Relaxed surfaces of Ca3Ta2O8 (I41/a)

Miller indices refer to the conventional cell with roughly a = 11.7 Å, c = 10.1 Å. A slab's termination, or an adsorbate's site, needn't be the most stable one. Unless it was free, the lattice is the bulk crystal's, which may come from another functional.

A (211) slab (36 Ca, 96 O and 24 Ta atoms), relaxed in r2SCAN with the first 78 atoms held:
156
Lattice="9.6565 0 0 -1.8351 15.2801 0 0 0 30.4753" pbc="T T F"
Ta 4.325 3.256 11.856
Ca 7.968 4.562 12.03
O 5.098 1.208 12.055
Ca 1.335 5.922 12.115
O 0.935 11.175 12.14
O 8.441 2.127 12.245
O 7.626 9.91 12.153
Ca 4.828 6.682 12.344
O 5.8 4.336 12.396
Ca 1.95 9.165 12.426
O 4.833 11.907 12.441
O -1.503 12.731 12.37
Ta 8.06 7.995 12.609
Ta -0.624 11.206 13.237
O 2.603 7.294 13.405
Ca 5.486 10.036 13.42
O 1.635 14.865 13.45
O -0.719 6.47 13.475
Ca 2.607 12.518 13.502
O 0.83 1.794 13.601
O 6.5 8.026 13.706
O -0.191 9.291 13.692
Ca 6.101 13.279 13.73
O 4.173 2.713 13.791
Ca -0.533 14.638 13.816
Ta 4.946 0.665 13.989
O 3.012 10.152 14.212
O 4.133 14.383 14.183
Ta 8.638 1.75 14.401
O 8.524 3.868 14.391
O 6.679 1.779 14.495
O 1.47 5.096 14.461
O 0.312 12.268 14.47
O 7.017 15.138 14.499
O 7.392 11.212 14.581
Ca 2.221 3.074 14.659
Ca 5.976 4.197 14.655
O 4.463 5.93 14.704
Ta 2.733 6.512 15.14
Ta -0.512 5.472 15.336
O 7.414 6.054 15.771
Ca 5.901 7.787 15.82
Ca 0 8.91 15.816
O 4.486 0.772 15.894
O 0.751 6.888 16.014
O 5.199 10.205 15.98
O 3.025 12.126 15.976
O 0.074 14.997 16.006
O 3.354 8.116 16.084
Ta 3.239 10.234 16.074
O 8.866 1.832 16.263
O 5.909 12.881 16.293
Ta 6.932 11.319 16.486
O 7.705 9.271 16.685
Ca 0.919 12.626 16.66
Ca 3.942 13.985 16.745
O 2.412 2.693 16.783
O 5.378 3.959 16.769
O 1.391 10.19 16.875
O 2.94 5.514 17
O -1.249 12.399 17.026
Ca 7.435 14.746 16.974
Ca 6.392 1.948 17.056
O -0.381 4.69 17.07
Ta 2.845 0.779 17.239
Ta 3.818 3.989 17.866
O 7.045 0.077 18.035
Ca 0.271 2.819 18.049
Ca 7.049 5.302 18.131
O 6.077 7.648 18.079
O 1.889 14.533 18.105
O 3.437 9.858 18.23
O 1.286 0.809 18.336
O 4.251 2.075 18.322
Ca 0.886 6.063 18.36
Ca 3.909 7.422 18.445
O 6.78 10.776 18.42
Ta 7.553 8.728 18.619
O 8.089 3.518 7.53
Ca 8.7 1.337 7.916
O 5.411 4.876 7.906
Ta 6.531 3.552 8.621
O -0.779 6.994 8.597
O 6.7 1.625 8.803
Ca -0.103 4.597 9.032
O 7.318 14.76 8.968
Ca 6.663 6.806 9.063
O 5.971 9.114 9.095
O 0.037 9.704 9.161
Ca 3.614 5.155 9.358
O 2.458 8.779 9.378
O 1.577 6.156 9.494
Ta 0.606 7.888 9.453
O 0.228 2.194 9.591
Ca 7.682 10.442 9.816
O 6.426 12.27 9.839
O -0.436 12.735 9.817
O 7.453 4.573 9.873
Ta 4.296 8.948 9.93
O 3.901 11.014 9.922
Ca 1.421 11.427 9.85
O 4.918 3.231 10.025
O 4.559 7.034 9.989
Ta 7.784 13.771 10.423
Ta 4.724 12.593 10.736
O 3.085 13.558 10.663
Ca 6.997 0.92 10.913
Ca 1.492 15.271 11.162
O 7.222 7.009 11.295
O 0.232 7.884 11.308
O 0.891 0.01 11.361
Ta 0.624 2.167 11.423
O 2.577 2.192 11.446
O 0.419 4.067 11.387
O 5.882 14.145 11.391
O 3.315 4.844 11.68
O 4.299 8.986 11.784
O 7.578 2.998 18.691
O 8.563 7.14 18.795
O -0.356 9.792 19.029
O 1.802 7.917 19.089
Ta 1.597 9.817 19.052
O 1.33 11.974 19.114
O 4.16 13.119 19.084
O 1.989 4.1 19.168
O 4.656 4.975 19.18
Ca -1.106 11.994 19.314
Ca 4.881 11.065 19.563
Ta 5.318 14.672 19.74
O 6.958 13.707 19.812
Ta 2.259 13.494 20.052
O 6.96 8.754 20.45
Ta 7.582 3.036 20.546
O 7.319 4.95 20.487
Ca 0.8 0.557 20.625
O 7.976 0.97 20.553
O 4.425 7.411 20.602
O 3.617 14.994 20.637
Ca 4.195 1.542 20.659
O 0.822 14.529 20.658
O 1.993 9.79 20.884
Ta 1.615 4.096 21.022
O 0.644 5.828 20.981
O -0.237 3.205 21.097
Ca 8.264 6.829 21.117
O 2.184 2.28 21.314
O 5.907 2.87 21.38
Ca 5.215 5.178 21.413
Ca 2.324 7.387 21.443
O 2.724 12.504 21.507
O 5.178 10.359 21.673
O 3 4.99 21.878
Ta 5.346 8.432 21.855
O 6.467 7.108 22.569
Ca 3.178 10.647 22.559
O 3.788 8.466 22.946

A (112) slab (36 Ca, 96 O and 24 Ta atoms), relaxed in r2SCAN:
156
Lattice="9.6565 0 0 0 16.5013 0 0 0 27.8811" pbc="T T F"
O 6.118 10.113 7.177
Ca 7.293 11.958 7.328
O 4.79 15.021 7.529
O 0.059 5.415 7.768
O 9.364 11.295 7.852
Ca 2.937 16.343 7.927
Ca 6.112 0.272 8.252
O 8.14 15.819 8.424
O 5.863 7.207 8.547
O 3.888 12.329 8.481
Ca 1.579 12.931 8.529
Ta 6.273 9.001 8.62
O 3.091 3.907 8.732
Ta 1.411 5.031 8.893
O 8.107 8.832 8.863
O 4.107 1.299 8.99
O 2.609 6.576 9.02
O 6.711 13.126 9.057
Ta 4.709 13.909 9.09
O 1.586 0.933 9.271
Ca 9.036 1.436 9.441
O 6.876 2.005 9.362
Ca 4.702 5.417 9.365
Ca 8.216 6.451 9.403
Ta 9.629 10.198 9.393
O 2.946 14.718 9.404
O 0.909 3.301 9.667
O 0.075 13.969 9.784
O 6.939 4.695 9.938
O 0.842 8.57 9.852
Ta 2.816 2.314 10.007
O 1.412 11.301 9.964
Ta 7.953 14.666 9.974
O 5.945 15.332 9.999
O 5.606 9.828 10.17
Ca 3.549 11.006 10.424
O 0.658 5.861 10.473
O 4.692 3.241 10.797
O 8.581 10.696 10.812
Ta 6.623 3.1 10.854
Ta 2.17 7.41 10.856
Ca 1.389 15.807 10.859
O 4.567 13.086 11.044
O 8.55 16.205 11.049
O 3.79 6.442 11.302
O 3.094 8.983 11.277
Ca 6.575 11.696 11.309
O 8.489 2.496 11.431
O 3.02 0.943 11.547
Ca 5 0.025 11.558
O 7.815 13.507 11.608
Ca 0.275 4.078 11.779
O 7.478 6.91 11.771
O 2.291 3.24 11.894
Ca 0.38 12.456 11.862
Ca 5.239 8.254 12.06
O 2.103 14.266 12.263
O 6.461 1.446 12.353
Ca 8.728 8.775 12.394
O 1.194 7.485 12.545
Ca 4.084 4.684 12.626
O 2.723 11.708 12.561
O 6.577 4.304 12.657
O 0.656 0.861 12.793
Ta 8.341 0.89 12.811
Ta 3.652 13.313 12.815
O 6.791 9.807 13.06
O 4.951 14.998 13.185
Ta 2.41 1.835 13.373
Ta 7.314 5.953 13.412
Ca 2.146 9.682 13.456
O 0.039 10.506 13.456
O 5.319 12.176 13.528
O 9.258 5.048 13.639
Ca 7.19 13.789 13.734
O 5.657 6.738 13.795
O 8.241 15.777 13.793
O 4.314 9.503 13.895
O 3.894 2.873 13.986
O 2.55 5.638 14.086
O 9.623 13.1 14.089
Ca 1.018 15.088 14.147
O 8.606 7.328 14.243
O 2.889 0.2 14.353
O 8.168 1.87 14.425
Ca 6.061 2.694 14.425
Ta 0.894 6.423 14.469
Ta 5.797 10.541 14.508
O 3.256 13.879 14.696
O 1.417 2.569 14.821
O 7.551 11.515 15.088
Ta 9.523 11.486 15.07
Ta 4.556 15.564 15.066
O 1.63 8.072 15.224
O 5.484 0.668 15.32
O 7.013 4.891 15.336
Ca 4.123 7.691 15.255
Ca 9.136 3.6 15.487
O 1.746 10.93 15.528
O 6.104 14.612 15.618
Ca 2.968 4.122 15.821
O 5.917 9.136 15.987
Ca 7.827 16.421 16.019
O 0.73 5.466 16.11
Ca 7.933 8.298 16.103
O 5.187 11.432 16.334
Ca 3.207 12.351 16.323
O 0.392 15.37 16.274
O 9.375 9.88 16.451
Ca 1.632 0.68 16.572
O 5.113 3.393 16.604
O 4.418 5.934 16.579
O 9.314 12.672 16.832
O 3.64 15.791 16.837
Ta 6.037 4.966 17.025
Ta 1.585 9.276 17.027
Ca 6.819 13.07 17.022
O 9.283 1.68 17.069
O 3.516 9.135 17.085
O 7.549 6.515 17.409
Ca 4.658 1.37 17.457
O 2.601 2.548 17.712
O 6.796 1.075 17.917
O 1.268 7.681 17.943
Ta 5.391 10.062 17.874
O 2.263 13.545 17.882
Ta 0.254 14.211 17.907
O 7.365 3.806 18.029
O 8.133 14.908 18.097
O 7.298 9.075 18.214
Ca 8.828 10.94 18.44
Ta 8.235 2.178 18.488
Ca 9.648 5.925 18.478
Ca 3.505 6.959 18.516
O 1.331 10.371 18.519
O 5.261 14.16 18.477
O 6.622 11.443 18.61
Ta 3.498 14.969 18.791
O 1.497 15.751 18.824
O 5.599 5.8 18.861
O 4.101 11.077 18.891
O 0.1 3.544 19.018
Ta 6.797 7.345 18.988
O 5.116 8.469 19.149
Ta 1.935 3.375 19.261
O 2.344 5.169 19.334
O 4.319 0.046 19.4
Ca 6.628 15.946 19.352
O 0.067 13.059 19.457
Ca 2.095 12.104 19.629
O 8.5 1.081 20.029
Ca 5.271 12.534 19.954
O 8.149 6.961 20.113
O 3.418 13.856 20.352
Ca 0.915 0.418 20.553
O 2.09 2.263 20.705
